Relaxed structures from a DFT study of these cases:
- an O vacancy with added 2 H near the interface of monoclinic HfO2(001) on amorphous SiO2
- an O vacancy near the interface of monoclinic HfO2(001) on amorphous SiO2

They can include metastable forms and reference structures, such as a clean host or a free molecule. Learned potentials proposed many of the starting structures, and made any amorphous part.

A periodic cell (H2Hf50O177Si39, charge +1, net moment 1 μB), relaxed in r2SCAN:
268
Lattice="11.4649 0 0 0.1224 11.5557 0 0 0 26.6217" pbc="T T T"
O 0.535 4.075 0.033
O 10.485 1.835 0.085
O 2.886 8.636 0.072
O 7.939 8.84 0.105
O 3.442 11.312 0.075
O 1.181 6.728 0.19
O 6.135 4.155 0.282
O 2.778 2.287 0.497
O 9.649 5.288 0.528
O 0.592 9.303 0.491
O 7.449 0.245 0.615
O 5.472 7.002 0.736
Hf 5.674 11.397 0.661
Hf 3.561 6.775 0.914
Hf 9.998 9.013 0.955
Hf 0.777 2.228 1.197
Hf 7.747 4.491 1.212
Hf 9.122 0.784 1.381
Hf 4.713 3.186 1.36
Hf 2.404 10.09 1.528
Hf 0.137 5.58 1.562
O 3.604 4.9 1.74
Hf 6.827 7.988 1.664
O 1.186 0.305 1.76
O 8.296 2.685 1.788
O 5.846 9.721 1.876
O 10.636 7.353 1.992
O 5.47 1.448 2.351
O 7.75 6.16 2.45
O 10.128 10.688 2.388
O 0.914 3.766 2.526
O 3.288 8.346 2.554
O 10.812 1.745 2.722
O 8.616 8.666 2.716
O 6.29 4.025 2.803
O 1.665 6.265 2.826
O 3.852 10.963 2.764
O 3.539 2.849 3.217
O 10.333 5.113 3.223
O 8.143 0.557 3.278
O 1.245 9.729 3.26
O 5.887 7.573 3.488
Hf 0.334 11.551 3.631
Hf 7.133 2.29 3.657
Hf 2.621 4.614 3.679
Hf 9.497 6.963 3.689
Hf 4.832 9.342 3.728
Hf 3.97 1.048 4.006
Hf 10.866 3.35 4.126
Hf 1.773 7.927 4.112
Hf 8.666 10.3 4.078
Hf 6.317 5.681 4.152
O 1.932 0.787 4.396
O 6.653 10.029 4.441
O 8.856 3.038 4.479
O 4.319 5.382 4.477
O 11.227 7.55 4.559
O 5.861 1.303 5.022
O 10.548 10.542 5.036
O 1.309 3.631 5.092
O 8.22 5.919 5.105
O 3.649 8.237 5.154
O 11.144 1.463 5.323
O 4.366 10.717 5.335
O 6.595 3.767 5.363
O 2.061 6.072 5.426
O 8.946 8.377 5.369
O 3.588 2.045 5.895
O 1.362 8.967 5.912
O 8.28 11.278 5.934
O 10.503 4.374 5.95
O 5.962 6.57 6.056
Hf 1.586 1.737 6.264
Hf 8.488 4.039 6.302
Hf 10.853 8.618 6.32
Hf 6.276 10.946 6.276
Hf 3.93 6.347 6.369
Hf 9.908 0.412 6.686
Hf 5.312 2.733 6.687
Hf 3.107 9.649 6.725
Hf 0.772 5.059 6.775
Hf 7.705 7.338 6.767
O 2.131 11.441 7.024
O 8.96 2.222 7.111
O 6.694 9.094 7.076
O 4.381 4.529 7.155
O 11.308 6.853 7.238
O 6.207 1.037 7.646
O 10.876 10.269 7.638
O 1.65 3.36 7.715
O 8.581 5.627 7.763
O 4.004 7.947 7.771
O 0.096 1.298 7.936
O 4.778 10.508 7.921
O 7.008 3.599 7.952
O 9.345 8.183 8.036
O 2.452 5.906 8.06
O 8.86 0.095 8.535
O 4.287 2.428 8.54
O 2.007 9.296 8.499
O 11.122 4.712 8.627
O 6.677 7.02 8.702
Hf 7.905 1.851 8.882
Hf 5.671 8.791 8.928
Hf 1.085 11.119 8.854
Hf 3.331 4.196 8.977
Hf 10.234 6.523 9.052
Hf 4.7 0.58 9.267
Hf 7.079 5.143 9.323
Hf 9.393 9.833 9.335
Hf 0.15 2.895 9.361
Hf 2.505 7.563 9.431
O 2.698 0.246 9.653
O 7.394 9.58 9.655
O 9.609 2.483 9.856
O 5.121 4.931 9.9
O 0.539 7.109 9.895
O 6.59 0.814 10.244
O 11.275 10.131 10.201
O 2.001 3.175 10.306
O 4.441 7.701 10.421
O 0.439 1 10.53
O 7.307 3.292 10.515
O 8.792 5.497 10.505
O 5.133 10.21 10.499
O 2.835 5.571 10.668
O 9.734 7.94 10.734
O 4.308 1.599 11.056
O 2.129 8.842 11.096
O 11.209 3.906 11.248
O 8.964 10.891 11.157
Hf 2.302 1.189 11.514
Hf 9.179 3.621 11.596
Hf 7.052 10.404 11.571
Hf 4.602 5.915 11.681
Hf 0.166 8.283 11.683
Hf 6.114 2.165 11.777
Hf 10.745 11.529 11.826
Hf 3.869 9.455 11.913
Hf 1.522 4.56 12.045
O 7.367 8.565 12.164
Hf 8.581 7.034 12.348
O 3.042 11.133 12.348
O 4.962 3.825 12.465
O 1.44 6.855 12.542
O 10.995 9.828 12.706
O 9.624 1.671 12.764
O 2.517 2.857 12.844
O 7.209 0.649 12.856
O 7.59 3.067 13.036
O 3.938 7.707 13.026
O 0.705 0.652 13.111
O 9.333 4.973 13.091
O 5.488 10.463 13.081
O 10.528 7.078 13.172
O 3.224 5.379 13.304
H 6.174 5.973 13.338
Si 3.98 3.045 13.537
O 4.773 1.55 13.59
Si 8.236 1.692 13.633
Si 2.647 6.875 13.613
O 0.452 4.754 13.673
H 5.553 6.049 13.778
Si 10.583 5.582 13.965
Si 5.045 0.004 14.238
O 8.181 7.035 14.329
O 1.582 9.819 14.256
Si 0.85 11.306 14.449
O 3.877 3.477 15.042
O 10.797 11.093 15.027
O 2.207 7.391 15.08
O 3.948 10.958 15.07
O 8.2 1.667 15.254
O 6.15 0.224 15.379
Si 1.554 8.809 15.543
O 10.394 5.406 15.557
O 8.915 9.244 15.563
O 1.571 0.428 15.673
Si 8.266 7.749 15.759
O 11.463 8.696 15.942
Si 10.329 9.873 16.005
Si 6.892 1.371 16.229
Si 2.92 11.106 16.296
O 5.995 2.723 16.407
O 6.785 7.838 16.378
Si 4.599 3.566 16.475
O 4.775 5.15 16.725
O 2.406 9.6 16.685
O 9.104 7.017 16.969
Si 10.287 5.924 17.091
O 3.454 0.316 17.542
O 3.53 2.965 17.513
O 0.221 6.603 17.541
O 10.256 10.453 17.49
O 4.598 7.699 17.627
O 7.211 0.775 17.693
Si 6.109 8.305 17.759
O 6.348 9.892 17.838
Si 4.236 6.135 17.904
O 2.661 5.979 18.125
O 10.025 4.779 18.246
Si 3.095 1.674 18.368
O 1.519 1.658 18.688
Si 7.041 11.07 18.707
Si 1.253 6.407 18.767
Si 10.078 10.625 19.077
O 5.042 5.632 19.209
O 6.688 7.684 19.156
O 8.477 10.684 19.37
O 10.731 0.409 19.518
O 1.41 7.774 19.595
O 4 1.723 19.686
Si 10.742 4.435 19.699
O 0.676 5.252 19.736
Si 0.406 1.494 19.863
O 11.073 2.884 19.95
O 10.785 9.391 19.86
O 5.944 11.357 19.855
Si 6.183 6.421 20.032
O 7.43 5.458 20.325
O 1.831 10.189 20.443
Si 0.766 8.957 20.464
Si 4.843 0.78 20.683
O 9.835 4.873 20.968
O 1.212 1.058 21.224
O 5.886 1.703 21.489
O 5.479 6.809 21.452
O 3.7 0.013 21.575
Si 8.358 5.015 21.573
Si 2.213 11.279 21.597
O 5.241 4.18 21.954
O 0.575 8.505 22.015
O 7.773 3.594 22.156
Si 6.271 2.993 22.358
Si 5.042 5.685 22.534
O 8.31 6.185 22.718
O 1.719 10.629 23.024
O 3.547 5.809 23.07
Si 0.758 9.339 23.388
O 5.995 5.81 23.839
O 6.06 2.468 23.887
O 10.781 9.798 23.94
Si 7.383 6.584 24.003
O 10.122 0.689 24.311
O 1.698 4.691 24.338
O 7.102 8.147 24.263
O 11.24 2.974 24.394
Si 3.217 5.166 24.528
O 8.278 10.395 24.485
O 3.527 1.415 24.568
O 1.344 8.398 24.57
O 10.691 5.484 24.745
Si 9.807 10.752 24.784
Si 4.804 2.418 24.878
O 4.125 3.874 24.917
Si 0.327 4.351 25.043
Si 11.086 1.602 25.184
O 8.122 6.005 25.337
Si 7.27 9.403 25.285
O 1.12 1.06 25.66
O 3.459 6.215 25.679
O 5.937 10.19 25.706
Si 9.676 6.199 25.773
Si 2.756 1.081 25.957
O 10.132 7.71 25.995
Si 1.386 8.209 26.168
O 5.211 1.817 26.353
O 9.973 10.76 26.407

A periodic cell (H2Hf50O177Si39, charge +1, net moment 1 μB), relaxed in r2SCAN:
268
Lattice="11.4649 0 0 0.1224 11.5557 0 0 0 26.6217" pbc="T T T"
O 0.524 4.068 0.031
O 10.481 1.824 0.076
O 2.877 8.63 0.073
O 7.935 8.849 0.109
O 3.439 11.306 0.077
O 1.166 6.722 0.189
O 6.117 4.152 0.277
O 2.77 2.28 0.496
O 9.658 5.28 0.543
O 0.586 9.302 0.487
O 7.445 0.25 0.602
O 5.458 7.007 0.742
Hf 5.671 11.399 0.663
Hf 3.547 6.773 0.93
Hf 9.993 9.016 0.954
Hf 0.77 2.229 1.192
Hf 7.735 4.497 1.198
Hf 9.114 0.789 1.373
Hf 4.706 3.183 1.361
Hf 2.4 10.089 1.526
Hf 0.134 5.578 1.563
O 3.599 4.894 1.742
Hf 6.821 7.99 1.66
O 1.182 0.306 1.756
O 8.291 2.693 1.778
O 5.848 9.729 1.881
O 10.634 7.355 1.987
O 5.468 1.448 2.353
O 7.745 6.165 2.433
O 10.122 10.695 2.381
O 0.914 3.767 2.525
O 3.287 8.354 2.557
O 10.809 1.749 2.719
O 8.612 8.671 2.712
O 6.288 4.03 2.798
O 1.674 6.274 2.814
O 3.847 10.964 2.767
O 3.537 2.849 3.221
O 10.34 5.122 3.23
O 8.133 0.562 3.266
O 1.238 9.732 3.253
O 5.886 7.581 3.485
Hf 0.21 -0.001 3.623
Hf 7.131 2.297 3.653
Hf 2.621 4.618 3.676
Hf 9.498 6.972 3.684
Hf 4.832 9.35 3.731
Hf 3.968 1.049 4.007
Hf 10.866 3.354 4.123
Hf 6.315 5.689 4.142
Hf 1.774 7.934 4.109
Hf 8.661 10.309 4.071
O 1.929 0.785 4.397
O 8.856 3.039 4.475
O 4.318 5.395 4.467
O 11.227 7.571 4.549
O 6.653 10.028 4.45
O 5.859 1.313 5.022
O 10.545 10.55 5.029
O 1.31 3.634 5.091
O 8.214 5.93 5.078
O 3.649 8.243 5.157
O 11.143 1.472 5.324
O 4.371 10.722 5.341
O 6.594 3.778 5.365
O 2.057 6.077 5.409
O 8.948 8.388 5.363
O 3.585 2.04 5.895
O 10.501 4.387 5.941
O 1.366 8.986 5.907
O 8.281 11.307 5.915
O 5.96 6.591 6.049
Hf 1.587 1.731 6.266
Hf 8.486 4.055 6.292
Hf 10.855 8.652 6.304
Hf 6.279 10.962 6.28
Hf 3.927 6.357 6.361
Hf 9.904 0.434 6.68
Hf 5.304 2.739 6.686
Hf 3.112 9.651 6.735
Hf 0.779 5.057 6.757
Hf 7.702 7.35 6.752
O 2.136 11.443 7.035
O 8.966 2.248 7.127
O 4.368 4.531 7.127
O 6.729 9.131 7.107
O 11.331 6.874 7.208
O 10.879 10.302 7.63
O 6.209 1.048 7.652
O 1.643 3.359 7.707
O 8.568 5.657 7.705
O 4.02 7.948 7.777
O 0.1 1.294 7.945
O 4.784 10.521 7.93
O 6.997 3.599 7.969
O 2.442 5.919 8.032
O 9.364 8.224 8.028
O 8.814 0.095 8.507
O 4.279 2.437 8.534
O 2.023 9.3 8.509
O 11.122 4.705 8.623
O 6.683 7.034 8.697
Hf 7.895 1.869 8.896
Hf 5.678 8.818 8.94
Hf 1.095 11.103 8.864
Hf 3.312 4.214 8.965
Hf 10.296 6.604 9.004
Hf 4.696 0.603 9.277
Hf 7.025 5.158 9.305
Hf 9.37 9.879 9.331
Hf 0.183 2.874 9.363
H 9.469 4.513 9.55
Hf 2.543 7.547 9.453
O 2.702 0.274 9.658
O 5.093 4.91 9.819
O 7.409 9.518 9.75
O 9.626 2.476 9.855
O 0.556 7.136 9.88
O 9.054 5.158 10.172
O 11.247 10.101 10.192
O 6.59 0.842 10.257
O 2.024 3.184 10.3
O 4.483 7.729 10.415
O 0.453 0.978 10.542
O 5.141 10.235 10.509
O 7.346 3.298 10.57
O 2.825 5.621 10.634
O 9.697 7.77 10.779
O 4.323 1.625 11.075
O 2.122 8.822 11.108
O 8.968 10.983 11.125
O 11.254 3.806 11.287
Hf 2.315 1.212 11.533
H 6.875 6.072 11.46
Hf 4.744 5.916 11.639
Hf 7.043 10.493 11.593
Hf 9.243 3.492 11.703
Hf 0.139 8.216 11.703
Hf 6.125 2.196 11.811
Hf 10.767 11.492 11.834
Hf 3.858 9.458 11.92
Hf 1.559 4.59 12.039
O 3.005 11.136 12.335
O 7.532 8.822 12.437
O 5.046 3.881 12.501
O 1.446 6.825 12.552
Hf 8.481 7.166 12.592
O 10.978 9.785 12.691
O 9.635 1.644 12.821
O 2.56 2.898 12.842
O 7.215 0.662 12.886
O 9.34 5.039 12.984
O 7.63 3.057 13.11
O 3.939 7.763 13.063
O 5.446 10.54 13.075
O 0.686 0.644 13.152
O 3.28 5.378 13.285
O 10.513 7.125 13.31
O 4.798 1.627 13.61
Si 4.007 3.142 13.559
Si 2.689 6.871 13.603
Si 8.24 1.668 13.698
O 0.435 4.754 13.655
Si 10.573 5.583 13.965
Si 5.021 0.069 14.245
O 1.561 9.809 14.271
O 8.135 6.978 14.507
Si 0.818 11.286 14.482
O 10.752 11.04 15.021
O 3.882 3.525 15.077
O 2.203 7.367 15.07
O 3.888 11.078 15.052
O 8.208 1.632 15.312
O 6.125 0.238 15.399
O 10.323 5.325 15.549
Si 1.578 8.789 15.552
O 1.489 0.388 15.749
O 8.929 9.186 15.687
Si 8.273 7.708 15.928
O 11.503 8.698 16.025
Si 10.346 9.851 16.063
Si 6.875 1.369 16.266
Si 2.897 11.114 16.316
O 5.997 2.732 16.429
Si 4.604 3.579 16.512
O 6.801 7.802 16.54
O 2.473 9.574 16.667
O 4.8 5.151 16.803
Si 10.304 5.823 17.099
O 9.142 6.946 17.079
O 3.532 2.954 17.535
O 0.267 6.473 17.49
O 10.287 10.492 17.524
O 3.428 0.308 17.572
O 7.185 0.785 17.733
O 4.576 7.707 17.711
Si 6.074 8.331 17.864
O 6.308 9.919 17.872
Si 4.25 6.133 17.974
O 2.682 5.942 18.195
O 10.048 4.696 18.272
Si 3.086 1.671 18.396
O 1.511 1.67 18.727
Si 7.028 11.079 18.744
Si 1.25 6.375 18.769
Si 10.076 10.641 19.109
O 5.062 5.655 19.283
O 6.649 7.763 19.281
O 8.471 10.685 19.382
O 1.358 7.78 19.541
O 10.719 0.423 19.569
O 3.993 1.71 19.713
Si 10.747 4.418 19.748
O 0.664 5.261 19.778
Si 0.411 1.49 19.913
O 10.768 9.403 19.895
O 5.95 11.354 19.908
O 11.092 2.881 20.045
Si 6.181 6.46 20.115
O 7.442 5.507 20.377
Si 0.755 8.944 20.461
O 1.832 10.168 20.453
Si 4.835 0.775 20.718
O 9.832 4.879 21.001
O 1.224 1.033 21.26
O 5.867 1.708 21.523
O 5.48 6.829 21.537
Si 8.359 5.021 21.614
Si 2.217 11.249 21.616
O 3.824 11.546 21.602
O 5.237 4.189 21.98
O 0.582 8.471 22.009
O 7.768 3.592 22.169
Si 6.265 3 22.38
Si 5.033 5.681 22.585
O 8.309 6.165 22.785
O 1.72 10.592 23.037
O 3.532 5.807 23.097
Si 0.75 9.306 23.385
O 6.061 2.482 23.913
O 5.981 5.783 23.897
O 10.771 9.773 23.926
Si 7.364 6.566 24.054
O 10.127 0.67 24.298
O 1.672 4.695 24.34
O 7.084 8.132 24.289
O 11.229 2.962 24.39
Si 3.191 5.158 24.548
O 8.273 10.382 24.475
O 3.528 1.402 24.569
O 1.331 8.369 24.571
O 10.658 5.468 24.749
Si 9.805 10.735 24.772
Si 4.794 2.416 24.888
O 4.095 3.861 24.929
Si 0.303 4.342 25.042
Si 11.082 1.587 25.176
Si 7.263 9.403 25.289
O 8.097 5.997 25.4
O 1.117 1.051 25.654
O 3.441 6.202 25.7
O 5.931 10.193 25.706
Si 9.667 6.193 25.791
Si 2.75 1.073 25.956
O 10.12 7.706 25.995
Si 1.378 8.202 26.169
O 5.201 1.812 26.361
O 9.97 10.751 26.394

A periodic cell (H2Hf50O177Si39, charge +2), relaxed in r2SCAN:
268
Lattice="11.4649 0 0 0.1224 11.5557 0 0 0 26.6217" pbc="T T T"
O 0.534 4.089 0.027
O 10.47 1.858 0.086
O 2.868 8.649 0.071
O 7.932 8.865 0.116
O 3.423 11.321 0.076
O 1.167 6.738 0.191
O 6.1 4.163 0.277
O 2.759 2.294 0.499
O 0.574 9.317 0.489
O 7.429 0.272 0.61
O 9.653 5.289 0.554
Hf 5.659 11.411 0.65
O 5.46 7.015 0.739
Hf 3.545 6.787 0.905
Hf 9.986 9.027 0.961
Hf 0.761 2.243 1.194
Hf 7.719 4.511 1.194
Hf 9.105 0.801 1.377
Hf 4.687 3.197 1.358
Hf 2.385 10.106 1.524
Hf 0.124 5.59 1.559
O 3.576 4.911 1.734
Hf 6.814 8.006 1.66
O 1.167 0.322 1.77
O 8.277 2.708 1.786
O 5.831 9.741 1.877
O 10.629 7.371 2.003
O 5.451 1.465 2.359
O 7.735 6.176 2.44
O 10.114 10.705 2.403
O 0.894 3.783 2.524
O 3.27 8.368 2.551
O 10.795 1.76 2.731
O 8.603 8.681 2.727
O 6.274 4.045 2.797
O 1.65 6.289 2.819
O 3.829 10.982 2.767
O 3.517 2.864 3.225
O 10.325 5.132 3.237
O 8.122 0.571 3.272
O 1.222 9.745 3.262
O 5.874 7.596 3.483
Hf 0.193 0.01 3.635
Hf 7.118 2.307 3.643
Hf 2.598 4.633 3.669
Hf 9.488 6.977 3.69
Hf 4.816 9.362 3.713
Hf 3.954 1.065 4.004
Hf 10.842 3.363 4.124
Hf 6.304 5.703 4.132
Hf 1.748 7.944 4.098
Hf 8.661 10.32 4.078
O 1.916 0.794 4.412
O 6.644 10.044 4.442
O 8.833 3.046 4.492
O 4.301 5.42 4.451
O 11.209 7.569 4.577
O 5.848 1.323 5.029
O 1.284 3.645 5.086
O 8.199 5.936 5.095
O 3.622 8.258 5.144
O 10.536 10.557 5.065
O 11.125 1.478 5.346
O 4.352 10.731 5.332
O 6.569 3.79 5.365
O 2.036 6.09 5.4
O 8.938 8.397 5.394
O 3.577 2.051 5.908
O 1.342 8.991 5.92
O 8.269 11.32 5.926
O 10.471 4.392 5.953
O 5.943 6.608 6.038
Hf 1.571 1.754 6.261
Hf 8.46 4.061 6.304
Hf 3.913 6.384 6.321
Hf 10.838 8.632 6.338
Hf 6.273 10.974 6.252
Hf 9.891 0.423 6.705
Hf 5.308 2.753 6.683
Hf 0.728 5.095 6.746
Hf 3.083 9.675 6.705
Hf 7.689 7.349 6.754
O 8.96 2.244 7.14
O 4.333 4.54 7.097
O 6.705 9.138 7.093
O 2.123 11.467 7.063
O 11.275 6.874 7.249
O 6.183 1.049 7.659
O 1.621 3.392 7.694
O 8.553 5.665 7.734
O 10.864 10.282 7.699
O 3.992 7.985 7.755
O 4.759 10.533 7.905
O 0.09 1.306 7.973
O 6.992 3.614 7.963
O 2.422 5.975 8.003
O 9.321 8.196 8.102
O 8.809 0.089 8.539
O 1.993 9.325 8.508
O 4.248 2.438 8.558
O 11.147 4.739 8.632
O 6.636 7.039 8.669
Hf 7.922 1.892 8.898
Hf 3.263 4.246 8.87
Hf 5.686 8.813 8.902
Hf 1.073 11.133 8.884
Hf 10.194 6.522 9.1
Hf 4.68 0.567 9.198
Hf 7.074 5.191 9.346
Hf 0.136 2.919 9.36
Hf 2.519 7.588 9.384
Hf 9.389 9.841 9.371
O 2.667 0.307 9.701
O 7.389 9.564 9.725
O 5.054 4.867 9.806
O 9.622 2.488 9.879
O 0.538 7.147 9.917
O 6.5 0.885 10.275
O 2.043 3.137 10.295
O 8.909 5.369 10.314
O 11.29 10.109 10.316
O 4.433 7.737 10.386
O 7.305 3.333 10.525
O 5.1 10.266 10.468
O 0.356 0.989 10.604
H 3.974 2.548 10.588
O 2.82 5.589 10.572
O 9.758 7.944 10.896
O 4.251 1.749 11.056
O 2.151 8.895 11.096
O 8.933 11.019 11.113
O 11.28 3.93 11.243
H 6.566 6.013 11.254
Hf 4.627 5.925 11.529
Hf 6.992 10.576 11.532
Hf 2.169 1.187 11.579
Hf 9.228 3.79 11.573
Hf 0.261 8.246 11.65
Hf 6.224 2.271 11.84
Hf 3.896 9.485 11.912
Hf 10.673 11.497 11.901
Hf 1.561 4.587 12.027
O 3.053 11.173 12.33
O 5.027 3.873 12.444
O 7.379 8.9 12.411
O 1.56 6.837 12.475
O 2.551 2.871 12.836
O 10.584 9.633 12.785
O 7.239 0.718 12.883
O 9.691 1.586 12.861
O 7.678 3.106 13.041
O 4.023 7.724 13.002
O 5.447 10.592 13.046
Hf 9.049 8.174 13.06
O 0.692 0.531 13.152
O 9.587 4.779 13.193
O 3.351 5.376 13.227
O 10.751 7.035 13.404
Si 4.007 3.142 13.529
O 4.819 1.644 13.567
Si 2.754 6.856 13.576
Si 8.303 1.733 13.674
O 0.677 4.761 13.753
Si 10.738 5.489 14.048
Si 5.054 0.109 14.23
O 1.537 9.759 14.23
O 8.196 6.915 14.391
Si 0.855 11.253 14.527
O 3.899 3.536 15.042
O 2.281 7.357 15.04
O 3.92 11.107 15.032
O 10.798 11.017 15.075
O 8.222 1.697 15.289
O 9.101 8.998 15.281
O 6.159 0.265 15.381
Si 1.647 8.763 15.543
O 10.492 5.285 15.637
O 1.534 0.36 15.765
Si 8.316 7.579 15.838
Si 10.373 9.756 16.01
O 0.127 8.683 16.076
Si 6.905 1.405 16.25
Si 2.97 11.118 16.324
O 6.013 2.758 16.404
Si 4.621 3.601 16.479
O 6.897 7.872 16.482
O 2.563 9.563 16.621
O 4.802 5.176 16.754
O 9.211 6.949 17.028
Si 10.381 5.82 17.153
O 3.553 2.971 17.497
O 9.957 10.232 17.462
O 3.474 0.322 17.58
O 0.315 6.495 17.585
O 7.21 0.805 17.714
O 4.669 7.706 17.681
Si 6.165 8.335 17.844
O 6.378 9.924 17.869
Si 4.311 6.141 17.967
O 10.053 4.726 18.325
O 2.751 5.969 18.255
Si 3.109 1.705 18.381
O 1.529 1.706 18.664
Si 7.037 11.117 18.748
Si 1.304 6.322 18.85
Si 10.027 10.573 19.05
O 5.175 5.63 19.228
O 6.753 7.735 19.237
O 10.789 0.341 19.281
O 8.461 10.753 19.451
O 3.989 1.768 19.712
O 1.364 7.696 19.669
Si 0.393 1.441 19.796
Si 10.767 4.366 19.773
O 0.732 5.133 19.785
O 10.766 9.368 19.837
O 5.911 11.389 19.863
O 11.014 2.793 19.974
Si 6.266 6.443 20.091
O 7.526 5.502 20.384
O 1.827 10.116 20.445
Si 0.728 8.915 20.485
Si 4.815 0.803 20.707
O 9.893 4.83 21.055
O 1.153 0.974 21.166
O 5.862 1.703 21.529
O 5.52 6.821 21.488
O 3.663 0.012 21.562
Si 8.407 4.999 21.643
Si 2.187 11.234 21.579
O 5.261 4.194 21.957
O 0.494 8.504 22.036
O 7.782 3.577 22.18
Si 6.272 2.998 22.38
Si 5.055 5.69 22.552
O 8.341 6.15 22.805
O 1.696 10.612 23.017
O 3.551 5.819 23.063
Si 0.722 9.339 23.402
O 6.05 2.491 23.912
O 5.99 5.801 23.872
O 10.763 9.816 23.976
Si 7.377 6.57 24.055
O 10.096 0.711 24.32
O 1.67 4.745 24.323
O 7.107 8.139 24.287
O 11.244 2.985 24.388
Si 3.197 5.186 24.52
O 8.258 10.411 24.493
O 3.51 1.421 24.568
O 1.321 8.393 24.571
O 10.652 5.483 24.756
Si 9.783 10.777 24.8
Si 4.78 2.433 24.884
O 4.085 3.881 24.915
Si 0.313 4.369 25.038
Si 11.071 1.62 25.184
Si 7.259 9.411 25.291
O 8.088 6.001 25.415
O 1.1 1.066 25.665
O 3.451 6.233 25.672
O 5.921 10.191 25.709
Si 9.66 6.2 25.801
Si 2.736 1.09 25.956
O 10.112 7.713 26.012
Si 1.369 8.219 26.169
O 5.183 1.826 26.359
O 9.95 10.786 26.425
